Relaxed structures: I-42m Cu2ZnSiTe4(110) on R-3m NaScO2(10-11)

2 cells of Cu2ZnSiTe4(110) on 6 of NaScO2(10-11), with [1-1-1] along [2-31-1]; the film is strained by +4.6% and −1.4% in the plane and −1.2% along its normal. The learned potential PET-MAD placed the film on the substrate, for up to three pairs of terminations. DFT then relaxed up to 6 Å on each side of the interface, with the rest of the substrate held and the rest of the film rigid, and the same atoms of each slab alone.

The interface (24 Cu, 42 Na, 84 O, 42 Sc, 12 Si, 48 Te and 12 Zn atoms), relaxed in r2SCAN+rVV10:
264
Lattice="-4.7325 -5.4305 0 9.465 -10.861 0 0 0 60.48" pbc="T T F"
Na 4.702 -13.832 7.814
Na 3.124 -8.402 7.814
Na 1.547 -2.971 7.814
O 3.2 -12.259 8.415
O 1.622 -6.828 8.415
O 0.045 -1.398 8.415
O 6.256 -12.319 8.46
O -1.631 -6.888 8.46
O 4.679 -6.888 8.46
Sc 1.559 -11.34 9.122
Sc 7.87 -11.34 9.122
Sc -0.018 -5.909 9.122
Sc 4.747 -11.208 9.187
Sc -3.14 -5.777 9.187
Sc 3.17 -5.777 9.187
O 4.719 -15.298 9.745
O 3.142 -9.868 9.745
O 1.564 -4.437 9.745
O 0.022 -9.943 9.828
O 6.332 -9.943 9.828
O -1.556 -4.512 9.828
Na 3.123 -13.679 10.366
Na 6.338 -13.672 10.39
Na -1.549 -8.241 10.39
Na 1.546 -8.248 10.366
Na 4.761 -8.241 10.39
Na -0.032 -2.818 10.366
O 1.591 -11.944 11.069
O 4.718 -11.915 11.087
O 7.901 -11.944 11.069
O -3.169 -6.485 11.087
O 0.014 -6.514 11.069
O 3.141 -6.485 11.087
Sc 4.725 -16.079 11.759
Sc 0.005 -10.658 11.767
Sc 6.315 -10.658 11.767
Sc 3.148 -10.648 11.759
Sc -1.572 -5.228 11.767
Sc 1.57 -5.218 11.759
O 1.582 -9.434 12.477
O 4.73 -9.432 12.475
O 7.892 -9.434 12.477
O -3.157 -4.001 12.475
O 0.004 -4.004 12.477
O 3.153 -4.001 12.475
Na 4.73 -13.15 13.097
Na 0.002 -7.723 13.106
Na 3.152 -7.72 13.097
Na 6.312 -7.723 13.106
Na -1.575 -2.293 13.106
Na 1.575 -2.289 13.097
O 3.155 -11.455 13.736
O 6.31 -11.455 13.736
O -1.578 -6.024 13.736
O 1.577 -6.024 13.736
O 4.732 -6.024 13.736
O 0 -0.594 13.736
Sc 1.577 -10.208 14.448
Sc 4.732 -10.208 14.448
Sc 7.888 -10.208 14.448
Sc -3.155 -4.777 14.448
Sc 0 -4.777 14.448
Sc 3.155 -4.777 14.448
O 4.732 -14.391 15.159
O 0 -8.961 15.159
O 3.155 -8.961 15.159
O 6.31 -8.961 15.159
O -1.577 -3.53 15.159
O 1.577 -3.53 15.159
Na 3.155 -12.694 15.794
Na 6.31 -12.694 15.794
Na -1.578 -7.263 15.794
Na 1.577 -7.263 15.794
Na 4.732 -7.263 15.794
Na 0 -1.833 15.794
O 1.577 -10.997 16.43
O 4.732 -10.997 16.43
O 7.887 -10.997 16.43
O -3.155 -5.566 16.43
O 0 -5.566 16.43
O 3.155 -5.566 16.43
Sc 4.732 -15.18 17.141
Sc 0 -9.75 17.141
Sc 3.155 -9.75 17.141
Sc 6.31 -9.75 17.141
Sc -1.578 -4.319 17.141
Sc 1.577 -4.319 17.141
O 3.155 -13.933 17.853
O 6.31 -13.933 17.853
O -1.578 -8.503 17.853
O 1.577 -8.503 17.853
O 4.732 -8.503 17.853
O 0 -3.072 17.853
Na 1.577 -12.236 18.488
Na 4.732 -12.236 18.488
Na 7.887 -12.236 18.488
Na -3.155 -6.805 18.488
Na 0 -6.805 18.488
Na 3.155 -6.805 18.488
O 4.732 -15.969 19.123
O 0 -10.538 19.123
O 3.155 -10.538 19.123
O 6.31 -10.538 19.123
O -1.578 -5.108 19.123
O 1.577 -5.108 19.123
Sc 1.577 -9.291 19.835
Sc 4.732 -9.291 19.835
Sc 7.887 -9.291 19.835
Sc -3.155 -3.861 19.835
Sc 0 -3.861 19.835
Sc 3.155 -3.861 19.835
O 4.732 -13.475 20.547
O 0 -8.044 20.547
O 3.155 -8.044 20.547
O 6.31 -8.044 20.547
O -1.577 -2.614 20.547
O 1.577 -2.614 20.547
Na 3.149 -11.773 21.191
Na 6.307 -11.777 21.186
Na -1.573 -6.352 21.186
Na 1.577 -6.347 21.175
Na 4.738 -6.345 21.188
Na 0 -0.913 21.181
O 1.579 -10.068 21.812
O 4.737 -10.075 21.806
O 7.889 -10.073 21.802
O -3.147 -4.635 21.815
O -0.014 -4.626 21.811
O 3.154 -4.63 21.808
Sc 4.724 -14.272 22.512
Sc 6.304 -8.858 22.514
Sc 0.027 -8.84 22.535
Sc 3.146 -8.824 22.53
Sc -1.585 -3.417 22.516
Sc 1.581 -3.404 22.518
O 3.144 -13.029 23.244
O 6.301 -13.018 23.229
O -1.574 -7.578 23.217
O 1.574 -7.571 23.206
O 4.773 -7.588 23.202
O -0.022 -2.117 23.223
Na 4.695 -11.263 23.929
Na 7.896 -11.271 23.932
Na 1.612 -11.248 23.949
Na 0.05 -5.832 23.899
Na 3.129 -5.812 23.874
Na -3.168 -5.83 23.953
O 4.731 -15.005 24.459
O 0.007 -9.615 24.532
O 3.178 -9.557 24.464
O 6.321 -9.642 24.534
O 1.54 -4.108 24.453
O -1.58 -4.19 24.561
Sc 3.151 -13.778 25.146
Sc 6.273 -13.718 25.14
Sc -1.542 -8.32 25.107
Sc 4.716 -8.284 25.118
Sc -0.03 -2.775 25.127
Sc 1.618 -8.157 25.236
O 3.252 -7.093 25.699
O 7.81 -12.672 25.796
O -0.04 -7.184 25.787
O 1.607 -12.664 25.915
O 4.654 -12.565 25.919
O -3.105 -7.236 25.912
Na 4.75 -5.659 26.592
Na -1.297 -5.563 26.556
Na 6.351 -11.168 26.717
Cu 3.092 -11.553 26.758
Cu -3.273 -6.963 27.793
Te 2.543 -9.408 27.954
Te 4.5 -15.997 28.076
Te -1.44 -7.425 29.518
Te -2.561 -2.998 29.527
Te 5.713 -10.184 29.701
Si 0.759 -9.227 29.714
Te 4.256 -6.017 29.689
Si 7.93 -11.505 29.93
Zn 6.187 -7.697 30.237
Zn -0.998 -4.944 30.305
Cu 5.589 -14.315 31.7
Cu -2.79 -7.524 31.737
Cu 4.222 -10.26 31.809
Te 2.171 -8.689 31.796
Te 3.434 -12.708 31.898
Cu 2.968 -6.268 31.872
Te 1.039 -4.536 31.908
Te -0.021 -0.418 31.928
Zn 7.782 -11.656 33.92
Te 5.658 -9.963 33.918
Zn 0.683 -8.941 33.92
Si 6.597 -7.601 33.919
Te -1.441 -7.248 33.918
Te 4.536 -6.013 33.917
Si -0.502 -4.886 33.919
Te -2.563 -3.298 33.917
Te 3.417 -12.726 35.934
Te 1.05 -4.58 35.934
Cu 5.405 -14.378 35.99
Cu 4.221 -10.308 36.003
Cu 3.038 -6.232 35.99
Cu 1.855 -2.162 36.003
Te 2.235 -8.652 36.065
Te -0.131 -0.507 36.065
Si 7.78 -11.674 38.078
Te 5.719 -10.086 38.076
Si 0.681 -8.958 38.078
Zn 6.598 -7.583 38.078
Te -1.38 -7.371 38.076
Te 4.474 -5.891 38.076
Zn -0.5 -4.868 38.078
Te -2.624 -3.175 38.076
Cu 4.222 -10.305 40.149
Te 2.233 -8.653 40.093
Cu 1.855 -2.159 40.149
Te -0.133 -0.507 40.093
Cu 5.404 -14.381 40.161
Te 3.418 -12.725 40.224
Cu 3.038 -6.235 40.161
Te 1.052 -4.58 40.224
Zn 7.782 -11.656 42.237
Te 5.658 -9.963 42.235
Zn 0.683 -8.941 42.237
Si 6.597 -7.601 42.236
Te -1.441 -7.248 42.235
Te 4.536 -6.013 42.234
Si -0.502 -4.886 42.236
Te -2.563 -3.298 42.234
Cu 5.405 -14.378 44.308
Te 3.417 -12.726 44.251
Cu 4.221 -10.308 44.32
Cu 3.038 -6.232 44.308
Te 1.05 -4.58 44.251
Cu 1.855 -2.162 44.32
Te 2.235 -8.652 44.383
Te -0.131 -0.507 44.383
Si 7.78 -11.674 46.395
Te 5.719 -10.086 46.393
Si 0.681 -8.958 46.395
Zn 6.598 -7.583 46.396
Te -1.38 -7.371 46.393
Te 4.474 -5.891 46.394
Zn -0.5 -4.868 46.396
Te -2.624 -3.175 46.394
Te 2.259 -8.621 48.378
Te -0.107 -0.475 48.378
Cu 5.392 -14.309 48.517
Te 3.379 -12.703 48.521
Cu 3.026 -6.163 48.517
Te 1.013 -4.557 48.521
Cu 4.311 -10.316 48.562
Cu -2.788 -7.601 48.562
Zn 7.353 -11.618 50.016
Zn 0.254 -8.902 50.016
Te 4.662 -6.02 50.521
Te -2.437 -3.305 50.521
Si 6.696 -7.714 50.622
Si -0.403 -4.999 50.622
Te 5.519 -9.963 50.791
Te -1.58 -7.248 50.791
Cu 4.987 -13.845 51.812
Cu 2.621 -5.7 51.812
Te 3.131 -12.593 52.702
Te 0.765 -4.447 52.702

The slab of R-3m NaScO2(10-11) alone (42 Na, 84 O and 42 Sc atoms), relaxed in r2SCAN+rVV10:
168
Lattice="-4.7325 -5.4305 0 9.465 -10.861 0 0 0 32" pbc="T T F"
Na 4.702 -13.832 6.672
Na 3.124 -8.402 6.672
Na 1.547 -2.971 6.672
O 3.2 -12.259 7.273
O 6.256 -12.319 7.318
O -1.631 -6.888 7.318
O 4.679 -6.888 7.318
O 1.622 -6.828 7.273
O 0.045 -1.398 7.273
Sc 1.559 -11.34 7.98
Sc 7.87 -11.34 7.98
Sc 4.747 -11.208 8.045
Sc -0.018 -5.909 7.98
Sc -3.14 -5.777 8.045
Sc 3.17 -5.777 8.045
O 4.719 -15.298 8.602
O 3.142 -9.868 8.602
O 1.564 -4.437 8.602
O 0.022 -9.943 8.685
O 6.332 -9.943 8.685
O -1.556 -4.512 8.685
Na 3.123 -13.679 9.223
Na 6.338 -13.672 9.248
Na -1.549 -8.241 9.248
Na 1.546 -8.248 9.223
Na 4.761 -8.241 9.248
Na -0.032 -2.818 9.223
O 1.591 -11.944 9.926
O 4.718 -11.915 9.945
O 7.901 -11.944 9.926
O -3.169 -6.485 9.945
O 0.014 -6.514 9.926
O 3.141 -6.485 9.945
Sc 4.725 -16.079 10.617
Sc 0.005 -10.658 10.625
Sc 6.315 -10.658 10.625
Sc 3.148 -10.648 10.617
Sc -1.572 -5.228 10.625
Sc 1.57 -5.218 10.617
O 1.582 -9.434 11.335
O 4.73 -9.432 11.332
O 7.892 -9.434 11.335
O -3.157 -4.001 11.332
O 0.004 -4.004 11.335
O 3.153 -4.001 11.332
Na 4.73 -13.15 11.955
Na 0.002 -7.723 11.963
Na 3.152 -7.72 11.955
Na 6.312 -7.723 11.963
Na -1.575 -2.293 11.963
Na 1.575 -2.289 11.955
O 3.155 -11.455 12.594
O 6.31 -11.455 12.594
O -1.578 -6.024 12.594
O 1.577 -6.024 12.594
O 4.732 -6.024 12.594
O 0 -0.594 12.594
Sc 1.577 -10.208 13.305
Sc 4.732 -10.208 13.305
Sc 7.888 -10.208 13.305
Sc -3.155 -4.777 13.305
Sc 0 -4.777 13.305
Sc 3.155 -4.777 13.305
O 4.732 -14.391 14.017
O 0 -8.961 14.017
O 3.155 -8.961 14.017
O 6.31 -8.961 14.017
O -1.577 -3.53 14.017
O 1.577 -3.53 14.017
Na 3.155 -12.694 14.652
Na 6.31 -12.694 14.652
Na -1.578 -7.263 14.652
Na 1.577 -7.263 14.652
Na 4.732 -7.263 14.652
Na 0 -1.833 14.652
O 1.577 -10.997 15.287
O 4.732 -10.997 15.287
O 7.887 -10.997 15.287
O -3.155 -5.566 15.287
O 0 -5.566 15.287
O 3.155 -5.566 15.287
Sc 4.732 -15.18 15.999
Sc 0 -9.75 15.999
Sc 3.155 -9.75 15.999
Sc 6.31 -9.75 15.999
Sc -1.578 -4.319 15.999
Sc 1.577 -4.319 15.999
O 3.155 -13.933 16.711
O 6.31 -13.933 16.711
O -1.578 -8.503 16.711
O 1.577 -8.503 16.711
O 4.732 -8.503 16.711
O 0 -3.072 16.711
Na 1.577 -12.236 17.346
Na 4.732 -12.236 17.346
Na 7.887 -12.236 17.346
Na -3.155 -6.805 17.346
Na 0 -6.805 17.346
Na 3.155 -6.805 17.346
O 4.732 -15.969 17.981
O 0 -10.538 17.981
O 3.155 -10.538 17.981
O 6.31 -10.538 17.981
O -1.578 -5.108 17.981
O 1.577 -5.108 17.981
Sc 1.577 -9.291 18.692
Sc 4.732 -9.291 18.692
Sc 7.887 -9.291 18.692
Sc -3.155 -3.861 18.692
Sc 0 -3.861 18.692
Sc 3.155 -3.861 18.692
O 4.732 -13.475 19.404
O 0 -8.044 19.404
O 3.155 -8.044 19.404
O 6.31 -8.044 19.404
O -1.577 -2.614 19.404
O 1.577 -2.614 19.404
Na 3.152 -11.774 20.038
Na 6.314 -11.779 20.043
Na -1.574 -6.348 20.043
Na 1.574 -6.344 20.038
Na 4.736 -6.348 20.043
Na -0.003 -0.913 20.038
O 1.574 -10.062 20.667
O 4.737 -10.066 20.671
O 7.883 -10.062 20.667
O -3.151 -4.635 20.671
O -0.004 -4.632 20.667
O 3.159 -4.635 20.671
Sc 4.726 -14.266 21.377
Sc 0.006 -8.85 21.381
Sc 6.316 -8.85 21.381
Sc 3.149 -8.836 21.377
Sc -1.571 -3.42 21.381
Sc 1.571 -3.405 21.377
O 3.141 -12.983 22.081
O 6.324 -13.012 22.061
O -1.564 -7.581 22.061
O 1.563 -7.552 22.081
O 4.746 -7.581 22.061
O -0.014 -2.122 22.081
Na 4.702 -11.258 22.77
Na 1.61 -11.249 22.794
Na 7.921 -11.249 22.794
Na -3.185 -5.828 22.77
Na 0.033 -5.818 22.793
Na 3.125 -5.828 22.77
O 4.712 -14.988 23.317
O 3.135 -9.558 23.317
O 1.557 -4.127 23.317
O 0.014 -9.634 23.409
O 6.324 -9.634 23.409
O -1.563 -4.203 23.409
Sc 6.297 -13.732 23.959
Sc 3.17 -13.598 24.023
Sc -1.591 -8.301 23.959
Sc 4.719 -8.301 23.959
Sc 1.593 -8.167 24.023
Sc 0.015 -2.737 24.023
O 7.839 -12.674 24.736
O 4.787 -12.628 24.707
O -3.1 -7.197 24.707
O -0.049 -7.243 24.736
O 3.21 -7.197 24.707
O 6.261 -7.243 24.736
Na 6.337 -11.13 25.351
Na -1.55 -5.7 25.351
Na 4.76 -5.7 25.351

The strained slab of I-42m Cu2ZnSiTe4(110) alone (24 Cu, 12 Si, 48 Te and 12 Zn atoms), relaxed in r2SCAN+rVV10:
96
Lattice="-4.7325 -5.4305 0 9.465 -10.861 0 0 0 38.4" pbc="T T F"
Te 2.122 -8.591 6.722
Te -0.244 -0.447 6.719
Te 6.717 -13.978 8.544
Te 5.805 -10.035 8.457
Te -1.292 -7.32 8.457
Te 4.351 -5.832 8.543
Cu 3.283 -9.72 8.583
Cu 0.919 -1.567 8.584
Si 7.878 -11.706 8.713
Si 0.779 -8.991 8.716
Zn 6.137 -7.582 9.243
Zn -0.961 -4.867 9.243
Cu 5.47 -14.304 10.73
Cu 4.361 -10.18 10.688
Cu -2.738 -7.464 10.688
Cu 3.103 -6.158 10.73
Te 2.227 -8.56 10.803
Te -0.14 -0.414 10.802
Te 3.433 -12.641 10.877
Te 1.067 -4.494 10.877
Zn 7.79 -11.64 12.883
Te 5.666 -9.948 12.881
Zn 0.691 -8.925 12.883
Si 6.605 -7.585 12.882
Te -1.433 -7.233 12.881
Te 4.544 -5.998 12.88
Si -0.494 -4.87 12.882
Te -2.555 -3.283 12.88
Te 3.425 -12.711 14.897
Te 1.058 -4.565 14.897
Cu 5.413 -14.362 14.953
Cu 4.229 -10.293 14.966
Te 2.243 -8.637 15.028
Cu 3.046 -6.216 14.953
Cu 1.863 -2.147 14.966
Te -0.123 -0.491 15.028
Zn 1.874 -12.998 17.041
Si 7.788 -11.658 17.041
Te 5.727 -10.071 17.039
Si 0.689 -8.943 17.041
Te -1.372 -7.355 17.039
Te 4.482 -5.875 17.039
Zn -0.492 -4.852 17.041
Te -2.616 -3.16 17.039
Cu 5.412 -14.365 19.124
Cu 4.23 -10.289 19.112
Te 2.241 -8.638 19.056
Cu 3.046 -6.22 19.124
Cu 1.863 -2.144 19.112
Te -0.125 -0.492 19.056
Te 3.426 -12.71 19.187
Te 1.06 -4.564 19.187
Zn 7.79 -11.64 21.2
Te 5.666 -9.948 21.198
Zn 0.691 -8.925 21.2
Si 6.605 -7.585 21.2
Te -1.433 -7.233 21.198
Te 4.544 -5.998 21.197
Si -0.494 -4.87 21.2
Te -2.555 -3.283 21.197
Te 3.425 -12.711 23.214
Te 1.058 -4.565 23.214
Cu 5.413 -14.362 23.271
Cu 4.229 -10.293 23.283
Te 2.243 -8.637 23.346
Cu 3.046 -6.216 23.271
Cu 1.863 -2.147 23.283
Te -0.123 -0.491 23.346
Zn 1.874 -12.998 25.359
Si 7.788 -11.658 25.358
Te 5.727 -10.071 25.356
Si 0.689 -8.943 25.358
Te -1.372 -7.355 25.356
Te 4.482 -5.875 25.357
Zn -0.492 -4.852 25.359
Te -2.616 -3.16 25.357
Te 2.267 -8.605 27.341
Te -0.099 -0.46 27.341
Cu 5.4 -14.294 27.48
Te 3.387 -12.687 27.484
Cu 4.319 -10.301 27.525
Cu -2.78 -7.585 27.525
Cu 3.034 -6.148 27.48
Te 1.021 -4.541 27.484
Zn 7.361 -11.602 28.979
Zn 0.262 -8.887 28.979
Te 4.669 -6.005 29.484
Te -2.429 -3.289 29.484
Si 6.704 -7.698 29.585
Si -0.395 -4.983 29.585
Te 5.527 -9.948 29.754
Te -1.572 -7.232 29.754
Cu 4.995 -13.83 30.776
Cu 2.629 -5.684 30.776
Te 3.139 -12.577 31.665
Te 0.773 -4.431 31.665
